Relaxed structures from a DFT study of a free-standing 1.7 nm diameter [100] nanowire of W (Im-3m); 45 atoms per repeat

They can include metastable forms, forms that only their symmetry keeps from distorting, and reference structures, such as a clean host or a free molecule. Many lattices were held, and may come from another functional.

A wire (45 W atoms), relaxed in PBEsol:
45
Lattice="3.1728 0 0 0 27.2 0 0 -13.6 23.5559" pbc="T F F"
W 0 4.571 5.15
W 1.586 6.8 5.203
W 0 9.029 5.15
W 1.586 2.539 5.255
W 1.586 11.061 5.255
W 0 2.358 7.336
W 0 6.8 7.335
W 0 11.242 7.336
W 1.586 4.597 7.354
W 1.586 9.003 7.354
W 1.586 0.277 7.517
W 1.586 13.323 7.517
W 0 0.173 9.549
W 0 13.427 9.549
W 1.586 2.376 9.575
W 0 4.586 9.564
W 1.586 6.8 9.568
W 0 9.014 9.564
W 1.586 11.224 9.575
W 1.586 0.225 11.778
W 0 2.357 11.778
W 1.586 4.59 11.778
W 0 6.8 11.778
W 1.586 9.01 11.778
W 0 11.243 11.778
W 1.586 13.375 11.778
W 0 0.173 14.007
W 1.586 2.376 13.981
W 0 4.586 13.992
W 1.586 6.8 13.988
W 0 9.014 13.992
W 1.586 11.224 13.981
W 0 13.427 14.007
W 1.586 0.277 16.039
W 1.586 13.323 16.039
W 0 2.358 16.22
W 1.586 4.597 16.202
W 0 6.8 16.221
W 1.586 9.003 16.202
W 0 11.242 16.22
W 1.586 2.539 18.301
W 1.586 11.061 18.301
W 0 4.571 18.406
W 1.586 6.8 18.353
W 0 9.029 18.406

A wire (45 W atoms), relaxed in r2SCAN:
45
Lattice="3.1728 0 0 0 27.2 0 0 -13.6 23.5559" pbc="T F F"
W 0 4.543 5.113
W 0 9.057 5.113
W 1.586 2.512 5.201
W 1.586 6.8 5.156
W 1.586 11.088 5.201
W 0 2.325 7.303
W 1.586 4.584 7.327
W 0 6.8 7.298
W 1.586 9.016 7.327
W 0 11.275 7.303
W 1.586 0.223 7.49
W 1.586 13.377 7.49
W 0 0.135 9.521
W 0 4.57 9.548
W 0 9.03 9.548
W 0 13.465 9.521
W 1.586 2.349 9.562
W 1.586 6.8 9.553
W 1.586 11.251 9.562
W 1.586 0.178 11.778
W 0 2.32 11.778
W 1.586 4.575 11.778
W 0 6.8 11.778
W 1.586 9.025 11.778
W 0 11.28 11.778
W 1.586 13.422 11.778
W 0 0.135 14.035
W 1.586 2.349 13.994
W 0 4.57 14.008
W 1.586 6.8 14.003
W 0 9.03 14.008
W 1.586 11.251 13.994
W 0 13.465 14.035
W 1.586 0.223 16.066
W 1.586 13.377 16.066
W 1.586 4.584 16.229
W 1.586 9.016 16.229
W 0 2.325 16.253
W 0 6.8 16.258
W 0 11.275 16.253
W 1.586 2.512 18.355
W 0 4.543 18.443
W 1.586 6.8 18.4
W 0 9.057 18.443
W 1.586 11.088 18.355
